Relaxed structures from a DFT study of these cases:
- triethylaluminium adsorbed on a full inhibitor layer of butanethiol (bound by BuSH → C4H9S* + ½ H2; 5.9 per nm²) on bare Mo(110)
- the reaction AlEt3 → C6H14Al* + H* (by C-H scission; AlEt3 = triethylaluminium) at a full inhibitor layer of butanethiol (bound by BuSH → C4H9S* + ½ H2; 5.9 per nm²) on bare Mo(110)
- the reaction AlEt3 → AlEt2* + Et* (AlEt3 = triethylaluminium) at a full inhibitor layer of butanethiol (bound by BuSH → C4H9S* + ½ H2; 5.9 per nm²) on bare Mo(110)
- the reaction [C4H9S]* + AlEt3 → Et* + [C4H9S]AlEt2 (AlEt3 = triethylaluminium) at a full inhibitor layer of butanethiol (bound by BuSH → C4H9S* + ½ H2; 5.9 per nm²) on bare Mo(110)
- triethylaluminium adsorbed on a full inhibitor layer of butanethiol (bound by BuSH → C4H9S* + ½ H2; 5.9 per nm²), less one molecule per cell, on bare Mo(110)
- the reaction AlEt3 → C6H14Al* + H* (by C-H scission; AlEt3 = triethylaluminium) at a full inhibitor layer of butanethiol (bound by BuSH → C4H9S* + ½ H2; 5.9 per nm²), less one molecule per cell, on bare Mo(110)
- the reaction [C4H9S]* + AlEt3 → Et* + [C4H9S]AlEt2 (AlEt3 = triethylaluminium) at a full inhibitor layer of butanethiol (bound by BuSH → C4H9S* + ½ H2; 5.9 per nm²), less one molecule per cell, on bare Mo(110)
- the reaction AlEt3 → AlEt2* + Et* (AlEt3 = triethylaluminium) at a full inhibitor layer of butanethiol (bound by BuSH → C4H9S* + ½ H2; 5.9 per nm²), less one molecule per cell, on bare Mo(110)

They can include metastable forms and reference structures, such as a clean host or a free molecule. Learned potentials proposed many of the starting structures, and made any amorphous part.

A slab (AlC38H87Mo88S8), relaxed in r2SCAN+rVV10 with the first 44 atoms held:
222
Lattice="12.9631 0 0 -6.1003 11.8623 0 0 0 30" pbc="T T F"
Mo 6.482 0 6
Mo 9.15 0.539 6
Mo 11.819 1.078 6
Mo 1.525 1.618 6
Mo 4.194 2.157 6
Mo 6.863 2.696 6
Mo 9.532 3.235 6
Mo -0.762 3.774 6
Mo 1.906 4.314 6
Mo 4.575 4.853 6
Mo 7.244 5.392 6
Mo -3.05 5.931 6
Mo -0.381 6.47 6
Mo 2.288 7.01 6
Mo 4.957 7.549 6
Mo 7.625 8.088 6
Mo -2.669 8.627 6
Mo 0 9.166 6
Mo 2.669 9.706 6
Mo 5.338 10.245 6
Mo -4.957 10.784 6
Mo -2.288 11.323 6
Mo 0 0 8.223
Mo 2.669 0.539 8.223
Mo 5.338 1.078 8.223
Mo 8.007 1.618 8.223
Mo 10.676 2.157 8.223
Mo 0.381 2.696 8.223
Mo 3.05 3.235 8.223
Mo 5.719 3.774 8.223
Mo 8.388 4.314 8.223
Mo -1.906 4.853 8.223
Mo 0.763 5.392 8.223
Mo 3.431 5.931 8.223
Mo 6.1 6.47 8.223
Mo 8.769 7.01 8.223
Mo -1.525 7.549 8.223
Mo 1.144 8.088 8.223
Mo 3.813 8.627 8.223
Mo 6.482 9.166 8.223
Mo -3.813 9.706 8.223
Mo -1.144 10.245 8.223
Mo 1.525 10.784 8.223
Mo 4.194 11.323 8.223
Mo 1.541 1.588 10.441
Mo 4.197 2.153 10.419
Mo -0.767 3.773 10.441
Mo 1.855 4.31 10.416
Mo 4.571 4.847 10.431
Mo 9.901 5.95 10.414
Mo 2.292 7.003 10.421
Mo 0.023 9.164 10.443
Mo 2.675 9.707 10.448
Mo 5.331 10.223 10.405
Mo -2.308 11.307 10.441
Mo 9.158 0.544 10.46
Mo 11.836 1.099 10.48
Mo 6.848 2.704 10.458
Mo 9.53 3.233 10.5
Mo 7.231 5.393 10.471
Mo -0.401 6.465 10.48
Mo 4.96 7.547 10.487
Mo 7.629 8.092 10.472
Mo -2.661 8.64 10.455
Mo -4.958 10.776 10.498
Mo 0.41 11.851 10.451
Mo 5.357 1.02 12.536
Mo 3.078 3.284 12.521
Mo 10.692 2.224 12.633
Mo 8.404 4.339 12.607
Mo 0.828 5.473 12.598
Mo 3.395 5.872 12.56
Mo 8.724 7.003 12.641
Mo -1.534 7.584 12.6
Mo 1.13 8.091 12.625
Mo 3.808 8.585 12.637
Mo -1.102 10.222 12.628
Mo 4.173 11.299 12.551
Mo 6.798 11.834 12.587
Mo 2.657 0.605 12.717
Mo 0.458 2.656 12.734
Mo 5.731 3.715 12.701
Mo -2.001 4.925 12.714
Mo 6.109 6.471 12.677
Mo 6.392 9.222 12.686
Mo 1.542 10.797 12.671
Mo 7.985 1.592 12.755
Mo -3.834 9.717 12.815
H -2.537 10.981 13.572
S 4.257 2.249 14.304
S -0.34 4.213 14.316
S 9.648 0.827 14.413
S 1.003 1.079 14.5
S 7.336 3.38 14.531
S -2.608 6.466 14.524
S 4.359 6.923 14.476
S 0.386 9.574 14.451
H 5.987 10.79 14.605
Al 7.598 8.331 14.896
C -3.982 9.827 14.917
C 6.001 9.778 15.043
H 3.829 9.707 15.223
H -4.64 10.646 15.194
H -2.04 9.149 15.439
H 3.078 5.135 15.503
H -2.278 10.841 15.726
H 8.49 5.077 15.772
H 2.413 6.732 15.848
C 4.724 9.607 15.845
C -2.773 9.859 15.791
H 6.787 9.904 15.805
H -1.306 2.761 15.873
C 3.331 6.139 15.85
H -0.681 6.158 15.919
H -1.098 7.839 15.86
C -0.957 3.785 15.992
C 7.64 4.446 16.03
H 6.75 5.074 16.04
C -1.515 6.85 16.006
C 4.277 2.654 16.11
H -1.842 4.4 16.146
C 9.069 0.614 16.175
H 8.162 1.217 16.235
H 4.844 3.584 16.185
H 2.702 11.422 16.225
H 6.691 11.724 16.204
C 0.45 0.751 16.26
H 4.678 8.629 16.32
C 0.432 10.002 16.269
H 0.703 11.058 16.305
H 3.232 2.865 16.355
H -0.186 1.584 16.525
H -0.599 9.919 16.61
H 4.666 10.355 16.648
H 5.895 1.375 16.669
H 6.36 7.007 16.659
C 7.317 7.531 16.701
H 4.32 0.63 16.823
H 2.373 9.206 16.792
H 0.948 3.341 16.881
H 8.06 6.754 16.853
H -2.97 9.657 16.858
C 4.861 1.567 16.98
H 1.041 8.091 17.037
H -3.861 11.653 16.957
H 11.001 0.448 17.109
C 0.069 3.959 17.091
H 0.43 4.991 17.104
C 1.334 9.144 17.129
H 10.276 2.036 17.244
H 4.943 5.556 17.15
C 4.003 6.115 17.209
C 1.544 0.561 17.289
C 10.055 0.968 17.269
C 7.844 3.726 17.349
C -2.269 6.745 17.312
H -3.117 7.432 17.289
H 2.12 1.482 17.411
H 7.157 2.879 17.433
H 8.855 3.311 17.385
H -2.695 5.74 17.424
H 4.271 7.127 17.528
C 7.315 8.467 17.907
H 6.468 9.159 17.877
H 2.87 4.458 17.984
H 8.22 9.08 17.962
C 3.119 5.482 18.278
H 2.168 6.024 18.317
H -0.867 2.55 18.399
C -0.528 3.587 18.446
H -1.09 8.123 18.433
C 4.808 1.953 18.455
H 6.63 5.071 18.515
H 8.315 5.501 18.493
H -0.498 6.478 18.529
C -1.413 7.083 18.525
H 7.108 11.183 18.466
C 0.941 0.149 18.633
C 9.489 0.58 18.633
H 5.323 2.908 18.601
H -1.43 4.186 18.617
C 7.638 4.645 18.556
C 1.232 9.59 18.587
H 1.422 10.663 18.636
H 3.244 11.36 18.64
H 8.497 1.03 18.743
H 3.765 2.135 18.74
H 7.238 7.924 18.859
H 0.204 9.466 18.939
H 0.348 0.973 19.035
H 6.477 0.762 19.141
H 3.216 8.924 19.163
H -1.168 11.785 19.201
H -3.496 10.778 19.273
C 5.414 0.89 19.357
H 1.348 3.182 19.459
C 2.182 8.85 19.515
C 0.427 3.751 19.618
H 1.93 7.789 19.571
H 4.685 4.879 19.653
C 3.774 5.481 19.653
C -4.117 11.591 19.659
H 11.327 0.476 19.783
C 10.351 0.961 19.828
H 0.708 4.796 19.761
C -2.169 6.897 19.834
H -3.073 7.512 19.849
H 2.646 0.557 19.918
H 10.516 2.039 19.882
C 7.852 3.931 19.883
H 7.191 3.066 19.986
H 8.88 3.568 19.971
H -2.478 5.856 19.967
H 4.051 6.494 19.957
H 5.318 1.149 20.414
H 3.108 5.071 20.415
H -0.027 3.396 20.546
H 2.145 9.253 20.53
H -4.588 11.242 20.58
H 7.662 4.599 20.726
H -1.557 7.175 20.695
H 9.871 0.654 20.76

A slab (AlC38H87Mo88S8), relaxed in r2SCAN+rVV10 with the first 44 atoms held:
222
Lattice="12.9631 0 0 -6.1003 11.8623 0 0 0 30" pbc="T T F"
Mo 6.482 0 6
Mo 9.15 0.539 6
Mo 11.819 1.078 6
Mo 1.525 1.618 6
Mo 4.194 2.157 6
Mo 6.863 2.696 6
Mo 9.532 3.235 6
Mo -0.762 3.774 6
Mo 1.906 4.314 6
Mo 4.575 4.853 6
Mo 7.244 5.392 6
Mo -3.05 5.931 6
Mo -0.381 6.47 6
Mo 2.288 7.01 6
Mo 4.957 7.549 6
Mo 7.625 8.088 6
Mo -2.669 8.627 6
Mo 0 9.166 6
Mo 2.669 9.706 6
Mo 5.338 10.245 6
Mo -4.957 10.784 6
Mo -2.288 11.323 6
Mo 0 0 8.223
Mo 2.669 0.539 8.223
Mo 5.338 1.078 8.223
Mo 8.007 1.618 8.223
Mo 10.676 2.157 8.223
Mo 0.381 2.696 8.223
Mo 3.05 3.235 8.223
Mo 5.719 3.774 8.223
Mo 8.388 4.314 8.223
Mo -1.906 4.853 8.223
Mo 0.763 5.392 8.223
Mo 3.431 5.931 8.223
Mo 6.1 6.47 8.223
Mo 8.769 7.01 8.223
Mo -1.525 7.549 8.223
Mo 1.144 8.088 8.223
Mo 3.813 8.627 8.223
Mo 6.482 9.166 8.223
Mo -3.813 9.706 8.223
Mo -1.144 10.245 8.223
Mo 1.525 10.784 8.223
Mo 4.194 11.323 8.223
Mo 9.139 0.543 10.428
Mo 6.846 2.74 10.436
Mo 1.872 4.297 10.434
Mo 9.906 5.931 10.417
Mo 2.289 7.001 10.426
Mo 7.642 8.079 10.435
Mo 2.659 9.709 10.435
Mo 5.342 10.239 10.396
Mo -2.299 11.307 10.437
Mo 11.834 1.099 10.492
Mo 1.526 1.585 10.453
Mo 4.203 2.165 10.463
Mo 9.554 3.244 10.472
Mo -0.766 3.763 10.463
Mo 4.558 4.849 10.456
Mo 7.239 5.396 10.477
Mo -0.396 6.452 10.478
Mo 4.962 7.542 10.478
Mo -2.652 8.624 10.451
Mo 0.018 9.168 10.466
Mo -4.964 10.772 10.476
Mo 0.375 11.851 10.462
Mo 7.97 1.62 12.513
Mo 4.198 11.285 12.475
Mo 2.615 0.519 12.617
Mo 5.304 1.078 12.623
Mo 3.091 3.256 12.593
Mo 0.858 5.46 12.606
Mo 3.407 5.884 12.588
Mo 8.751 7.002 12.626
Mo -1.514 7.547 12.588
Mo 1.132 8.099 12.62
Mo 3.812 8.586 12.603
Mo 6.441 9.246 12.61
Mo 10.62 2.131 12.668
Mo 0.421 2.635 12.733
Mo 8.415 4.336 12.657
Mo -1.983 4.856 12.713
Mo 6.113 6.493 12.687
Mo -3.778 9.7 12.711
Mo -1.089 10.225 12.671
Mo 1.586 10.837 12.74
Mo 6.828 11.824 12.746
Mo 5.799 3.775 12.776
H -1.823 11.722 13.625
S 9.125 0.524 14.29
S -0.285 4.242 14.324
S 4.455 2.582 14.418
S -2.626 6.417 14.51
S 4.374 7.039 14.478
S 0.448 9.568 14.469
H 6.015 11.288 14.511
S 1.179 1.201 14.558
S 7.463 3.599 14.734
C -3.727 10.071 14.749
C 6.115 10.176 14.736
Al 7.749 8.539 14.76
H 3.96 9.908 15.085
H -4.432 10.831 15.084
H -1.898 9.282 15.482
H 6.943 10.251 15.463
H 3.141 5.3 15.632
C 4.901 9.931 15.637
H 8.123 5.689 15.696
H -1.067 7.892 15.672
H 2.387 6.885 15.8
C -2.627 10.026 15.756
H -2.094 10.988 15.766
H -0.655 6.228 15.865
C 3.334 6.345 15.882
C -1.487 6.926 15.924
H -1.145 2.85 15.99
C -0.827 3.886 16.041
C 7.469 4.899 16.049
C 8.863 0.597 16.121
H 6.461 5.311 16.111
H 5.001 8.972 16.141
H 7.865 1.025 16.228
C 4.466 3.012 16.218
H -1.729 4.48 16.189
C 0.646 0.887 16.346
H 4.993 3.96 16.315
C 0.502 10.05 16.268
H 0.65 11.129 16.263
H -6.052 11.84 16.34
H 9.797 2.464 16.401
H 4.831 10.707 16.409
H 3.413 3.174 16.464
H 2.776 11.431 16.473
H 10.89 1.093 16.569
H -0.008 1.708 16.615
H 6.454 7.45 16.627
C 7.401 7.995 16.642
H -0.501 9.866 16.647
H 2.516 9.391 16.749
C 9.887 1.458 16.812
H 6.122 1.79 16.773
H -2.959 9.831 16.787
H 4.573 0.985 16.931
H 1.089 3.511 16.946
H 8.143 7.235 16.874
H -3.639 11.836 17.038
C 5.085 1.94 17.086
C 0.202 4.129 17.124
H 0.55 5.165 17.09
C 1.497 9.323 17.145
H 4.969 6.025 17.242
C 3.979 6.49 17.247
H -3.012 7.639 17.235
H 1.25 8.256 17.169
C 1.776 0.763 17.348
H 9.018 4.114 17.307
C -2.18 6.935 17.267
H 2.358 1.687 17.385
C 7.942 4.315 17.373
H 7.473 3.336 17.527
H -2.619 5.951 17.473
H 4.142 7.547 17.483
H 6.573 9.747 17.646
C 7.377 9.017 17.772
H -4.653 9.582 17.838
H 2.928 4.808 18.069
H -0.897 8.356 18.224
C 9.696 1.461 18.331
C 3.139 5.847 18.344
H 2.167 6.349 18.386
H -0.376 6.699 18.44
C -1.261 7.343 18.414
H -0.742 2.77 18.486
C -0.404 3.812 18.491
H 8.222 6.125 18.527
H 1.746 10.952 18.525
H 3.951 11.188 18.548
H 8.625 1.488 18.553
C 5.033 2.329 18.561
H -1.31 4.415 18.626
C 7.675 5.182 18.602
H 6.617 5.461 18.628
C 1.432 9.904 18.559
C 1.229 0.441 18.741
H 5.531 3.295 18.695
H -5.586 11.484 18.656
H 10.1 2.386 18.752
H 7.22 8.547 18.753
H 11.436 0.332 18.94
H 3.989 2.492 18.854
H 0.388 9.924 18.891
C 10.349 0.267 19.014
H 0.668 1.299 19.124
H 6.737 1.181 19.243
H 3.307 9.053 19.244
H 5.214 0.306 19.318
H -3.203 11.072 19.371
C 5.673 1.286 19.464
H 1.469 3.481 19.54
C 2.269 9.139 19.573
C 2.307 0.052 19.743
C 0.536 4.036 19.666
H 4.713 5.274 19.719
C 3.808 5.884 19.711
H -2.854 7.955 19.749
H 1.882 8.127 19.714
H 0.794 5.091 19.771
C -1.975 7.304 19.758
H 2.993 0.877 19.936
H 9.127 4.243 19.913
C 8.059 4.481 19.899
H 7.518 3.539 20.02
H -2.319 6.293 19.993
H 4.094 6.902 19.985
H 10.086 0.21 20.072
H 5.577 1.548 20.52
H 3.146 5.5 20.491
H 2.268 9.636 20.545
H 0.077 3.709 20.601
H -1.323 7.633 20.57
H -4.233 11.617 20.697
H 7.848 5.107 20.769

A slab (C32H72Mo88S8), relaxed in r2SCAN+rVV10 with the first 44 atoms held:
200
Lattice="12.9631 0 0 -6.1003 11.8623 0 0 0 27.5" pbc="T T F"
Mo 6.482 0 6
Mo 9.15 0.539 6
Mo 11.819 1.078 6
Mo 1.525 1.618 6
Mo 4.194 2.157 6
Mo 6.863 2.696 6
Mo 9.532 3.235 6
Mo -0.762 3.774 6
Mo 1.906 4.314 6
Mo 4.575 4.853 6
Mo 7.244 5.392 6
Mo -3.05 5.931 6
Mo -0.381 6.47 6
Mo 2.288 7.01 6
Mo 4.957 7.549 6
Mo 7.625 8.088 6
Mo -2.669 8.627 6
Mo 0 9.166 6
Mo 2.669 9.706 6
Mo 5.338 10.245 6
Mo -4.957 10.784 6
Mo -2.288 11.323 6
Mo 0 0 8.223
Mo 2.669 0.539 8.223
Mo 5.338 1.078 8.223
Mo 8.007 1.618 8.223
Mo 10.676 2.157 8.223
Mo 0.381 2.696 8.223
Mo 3.05 3.235 8.223
Mo 5.719 3.774 8.223
Mo 8.388 4.314 8.223
Mo -1.906 4.853 8.223
Mo 0.763 5.392 8.223
Mo 3.431 5.931 8.223
Mo 6.1 6.47 8.223
Mo 8.769 7.01 8.223
Mo -1.525 7.549 8.223
Mo 1.144 8.088 8.223
Mo 3.813 8.627 8.223
Mo 6.482 9.166 8.223
Mo -3.813 9.706 8.223
Mo -1.144 10.245 8.223
Mo 1.525 10.784 8.223
Mo 4.194 11.323 8.223
Mo 9.144 0.539 10.44
Mo 4.189 2.162 10.446
Mo 6.842 2.726 10.446
Mo 1.877 4.339 10.421
Mo 9.895 5.935 10.448
Mo 2.291 7.007 10.448
Mo 7.61 8.081 10.436
Mo 2.666 9.723 10.449
Mo 5.364 10.22 10.409
Mo -2.288 11.341 10.415
Mo 0.396 11.839 10.443
Mo 11.809 1.068 10.453
Mo 1.531 1.59 10.455
Mo 9.554 3.238 10.486
Mo -0.766 3.763 10.461
Mo 4.557 4.861 10.459
Mo 7.248 5.37 10.455
Mo -0.414 6.464 10.498
Mo 4.952 7.532 10.455
Mo -2.672 8.643 10.477
Mo 0.017 9.17 10.464
Mo -4.935 10.794 10.475
Mo 5.336 1.03 12.541
Mo 3.065 3.28 12.548
Mo 7.991 1.602 12.551
Mo 10.641 2.114 12.644
Mo 0.334 2.691 12.557
Mo 0.848 5.46 12.644
Mo 6.117 6.471 12.612
Mo 8.722 7.009 12.633
Mo -1.541 7.554 12.625
Mo 1.128 8.079 12.634
Mo 3.853 8.638 12.578
Mo 6.533 9.198 12.585
Mo -3.792 9.723 12.567
Mo -1.155 10.238 12.616
Mo 4.253 11.261 12.589
Mo 8.38 4.319 12.666
Mo 3.4 5.9 12.664
Mo 1.544 10.793 12.749
Mo 6.851 11.818 12.665
Mo 2.649 0.57 12.778
Mo 5.738 3.724 12.761
Mo -1.946 4.824 12.775
S 9.091 0.414 14.324
S 4.157 2.155 14.33
S -0.206 4.137 14.368
S 4.613 7.229 14.38
S 0.257 9.549 14.431
S -2.82 6.378 14.516
S 7.288 3.61 14.719
S 1.122 0.453 14.753
H -4.552 9.976 15.317
H -0.811 7.095 15.654
H -2.081 8.337 15.688
H 7.462 5.817 15.758
H 11.325 1.369 15.852
C -1.87 7.277 15.857
C -4.839 10.864 15.895
H 0.438 11.291 16.029
C 9.342 0.613 16.142
C 3.977 2.544 16.131
H 10.086 2.605 16.053
C 7.168 4.828 16.118
H 4.083 3.632 16.167
C -0.108 3.95 16.195
C 4.256 7.018 16.181
C 0.305 10.214 16.161
H 0.103 2.887 16.345
H 1.916 4.637 16.338
H 3.21 7.306 16.309
H 7.118 10.693 16.293
C 10.426 1.632 16.424
H 2.941 2.282 16.372
H 6.117 4.856 16.418
H 4.352 5.949 16.388
H 8.377 0.929 16.549
H 3.497 11.482 16.519
H 5.988 2.008 16.632
H -1.107 4.171 16.575
H 2.352 9.721 16.578
H -0.697 10.041 16.564
H -2.835 11.15 16.579
H 0.726 5.876 16.668
H 6.233 7.671 16.709
C 0.955 4.817 16.832
H 5.002 8.911 16.868
H 4.796 0.782 17.049
C 4.979 1.86 17.035
H 9.093 4.413 16.954
C 5.2 7.844 17.035
C -3.848 11.189 16.997
C 1.37 9.617 17.053
H 1.2 8.541 17.172
H 2.097 0.366 17.318
C 8.043 4.328 17.255
C -2.272 6.851 17.254
H 7.858 3.256 17.403
H -2.14 5.771 17.38
H -3.341 7.049 17.396
H -0.29 0.685 17.849
C 10.758 1.689 17.92
H -3.773 9.25 17.939
H -1.531 8.665 18.132
H 5.211 11.451 18.066
H 11.214 2.655 18.16
H -0.404 7.329 18.206
C -3.956 10.293 18.223
C 11.704 0.571 18.345
C 1.059 4.524 18.327
C -1.462 7.589 18.317
H 1.451 11.391 18.255
H 5.092 3.502 18.41
C 1.351 10.312 18.413
H 9.829 1.642 18.502
C 4.896 2.423 18.452
H 1.281 3.459 18.469
H 8.001 6.12 18.453
C 5.061 7.501 18.515
C 7.827 5.046 18.581
H 3.105 5.187 18.569
H 5.27 6.435 18.649
H -4.984 10.329 18.597
H 3.87 2.316 18.826
H 0.083 4.698 18.798
H 4.023 7.644 18.822
H 6.778 4.945 18.881
H 1.905 6.436 18.89
H 3.426 9.964 18.927
H 0.366 10.165 18.871
H 6.896 1.845 19.046
C 2.122 5.37 19.009
H -1.962 10.716 18.966
H 7.03 8.155 19.153
H 5.782 9.387 19.311
C -2.996 10.724 19.323
H 11.872 0.564 19.424
C 5.87 1.762 19.415
H 9.77 4.524 19.387
C 5.98 8.316 19.412
C 2.434 9.84 19.369
H 5.647 0.699 19.53
H 2.31 8.783 19.617
H -3.216 11.745 19.647
C 8.719 4.496 19.685
C -1.918 7.288 19.737
H 8.469 3.455 19.902
H -2.983 7.501 19.861
H -1.764 6.236 19.987
H 2.189 5.16 20.078
H -3.052 10.075 20.198
H 2.412 10.405 20.303
H 5.833 2.222 20.405
H -1.368 7.887 20.465
H 5.845 8.05 20.463
H 8.618 5.065 20.612

A slab (C32H72Mo88S8), relaxed in r2SCAN+rVV10 with the first 44 atoms held:
200
Lattice="12.9631 0 0 -6.1003 11.8623 0 0 0 27.5" pbc="T T F"
Mo 6.482 0 6
Mo 9.15 0.539 6
Mo 11.819 1.078 6
Mo 1.525 1.618 6
Mo 4.194 2.157 6
Mo 6.863 2.696 6
Mo 9.532 3.235 6
Mo -0.762 3.774 6
Mo 1.906 4.314 6
Mo 4.575 4.853 6
Mo 7.244 5.392 6
Mo -3.05 5.931 6
Mo -0.381 6.47 6
Mo 2.288 7.01 6
Mo 4.957 7.549 6
Mo 7.625 8.088 6
Mo -2.669 8.627 6
Mo 0 9.166 6
Mo 2.669 9.706 6
Mo 5.338 10.245 6
Mo -4.957 10.784 6
Mo -2.288 11.323 6
Mo 0 0 8.223
Mo 2.669 0.539 8.223
Mo 5.338 1.078 8.223
Mo 8.007 1.618 8.223
Mo 10.676 2.157 8.223
Mo 0.381 2.696 8.223
Mo 3.05 3.235 8.223
Mo 5.719 3.774 8.223
Mo 8.388 4.314 8.223
Mo -1.906 4.853 8.223
Mo 0.763 5.392 8.223
Mo 3.431 5.931 8.223
Mo 6.1 6.47 8.223
Mo 8.769 7.01 8.223
Mo -1.525 7.549 8.223
Mo 1.144 8.088 8.223
Mo 3.813 8.627 8.223
Mo 6.482 9.166 8.223
Mo -3.813 9.706 8.223
Mo -1.144 10.245 8.223
Mo 1.525 10.784 8.223
Mo 4.194 11.323 8.223
Mo 11.798 1.085 10.439
Mo 1.532 1.609 10.446
Mo 4.551 4.878 10.415
Mo 7.278 5.368 10.412
Mo 9.91 5.929 10.436
Mo 4.958 7.559 10.434
Mo 7.593 8.118 10.414
Mo -2.653 8.623 10.445
Mo 2.648 9.72 10.44
Mo -2.308 11.333 10.433
Mo 9.151 0.532 10.465
Mo 4.206 2.166 10.479
Mo 6.882 2.695 10.466
Mo 9.54 3.256 10.493
Mo -0.753 3.765 10.456
Mo 1.919 4.327 10.454
Mo -0.389 6.461 10.494
Mo 2.288 7.013 10.458
Mo -0.01 9.156 10.469
Mo 5.328 10.239 10.479
Mo -4.975 10.774 10.465
Mo 0.381 11.852 10.452
Mo 6.135 6.453 12.534
Mo 8.751 7.029 12.504
Mo 2.675 0.527 12.618
Mo 7.948 1.601 12.61
Mo 10.711 2.083 12.644
Mo 0.396 2.633 12.579
Mo 3.138 3.267 12.644
Mo 5.785 3.804 12.565
Mo 0.877 5.431 12.645
Mo 1.117 8.051 12.636
Mo 3.783 8.676 12.583
Mo -3.782 9.705 12.616
Mo -1.163 10.215 12.599
Mo -6.06 11.843 12.603
Mo 5.316 1.055 12.66
Mo -1.81 4.752 12.713
Mo 3.465 5.917 12.665
Mo -1.56 7.505 12.693
Mo 6.447 9.131 12.727
Mo 1.518 10.801 12.667
Mo 4.115 11.305 12.676
Mo 8.456 4.372 12.78
S 4.9 7.43 14.323
S 7.119 3.139 14.443
S -0.128 4.157 14.397
S 9.796 6.054 14.384
S -5.317 10.426 14.436
S 3.74 1.723 14.491
S 0.236 9.616 14.458
S 10.834 0.76 14.684
H 8.71 0.436 15.851
H 1.868 1.343 15.942
H 6.452 4.848 15.929
H -0.041 11.514 15.86
H -3.144 11.801 15.907
C 2.913 1.027 16.009
H 9.353 2.078 16.044
H 5.372 3.449 16.006
C 6.419 3.764 16.046
C 9.612 1.017 16.063
C -0.056 4.743 16.138
H -0.213 5.822 16.057
H 8.143 6.159 16.094
C 9.178 6.511 16.085
C 4.925 7.075 16.142
H -3.786 7.603 16.063
H 5.918 10.312 16.056
C -0.191 10.451 16.072
H 2.096 4.679 16.233
H 4.612 6.031 16.227
H -1.265 10.27 16.174
C 6.972 10.573 16.163
H 5.978 7.15 16.43
H -5.941 11.645 16.37
H -0.907 4.291 16.649
H 3.002 7.817 16.729
H 4.264 9.032 16.742
C 1.233 4.428 16.863
C 4.056 7.982 16.979
H 1.286 3.352 17.061
H 7.477 8.706 17.117
H 10.052 4.872 17.156
C -2.985 5.963 17.241
H -1.964 6.353 17.197
H -4.226 9.927 17.222
H 1.623 10.201 17.215
H 4.643 1.215 17.26
C 3.586 1.504 17.28
H 7.119 2.21 17.35
H 3.563 2.599 17.315
C 7.087 3.305 17.319
H 8.128 3.646 17.342
C 7.65 9.779 17.257
C 0.55 10.005 17.316
C 10.278 0.63 17.375
H 11.275 1.089 17.412
H 4.345 11.409 17.394
H 0.434 8.923 17.457
H 1.469 6.265 17.954
C 1.283 5.208 18.179
H -3.257 11.712 18.433
H 0.13 11.831 18.358
C 2.922 0.938 18.533
H 5.306 3.482 18.498
C 6.341 3.834 18.542
H 6.289 4.929 18.489
C 4.316 7.716 18.459
H -1.116 10.617 18.518
C -0.028 10.757 18.517
H 8.513 0.573 18.613
C 9.5 1.05 18.616
H 1.891 1.309 18.589
H 9.315 2.127 18.57
H 8.341 5.943 18.641
C 9.365 6.331 18.587
H 6.022 10.079 18.63
C 7.108 10.224 18.617
H 3.31 4.62 18.674
H 0.297 5.167 18.658
H 4.169 6.651 18.667
H -3.678 7.42 18.655
H 5.37 7.922 18.675
H -5.701 11.303 18.718
C 2.326 4.675 19.147
H 3.514 9.607 19.127
H 2.375 8.272 19.226
C 3.423 8.543 19.364
H 2.062 3.668 19.473
H 10.303 4.717 19.696
H 4.682 0.872 19.796
C 3.668 1.276 19.818
C -2.778 5.803 19.757
H -1.777 6.243 19.759
H 7.528 8.432 19.772
C 7.735 9.505 19.802
H -4.142 9.63 19.808
C 10.234 0.723 19.91
H 11.208 1.222 19.939
H 6.994 2.315 19.943
C 6.965 3.405 19.863
C 0.528 10.361 19.876
H 1.596 10.568 19.949
H 3.752 2.354 19.96
H 7.991 3.769 19.953
H 2.417 5.304 20.035
H 4.316 11.513 20.008
H 0.382 9.295 20.067
H 3.669 8.412 20.421
H 3.162 0.862 20.693
H 6.399 3.787 20.715
H 9.716 6.035 20.715
H 7.35 9.892 20.747
H 0.027 10.912 20.675
H 9.667 1.046 20.786
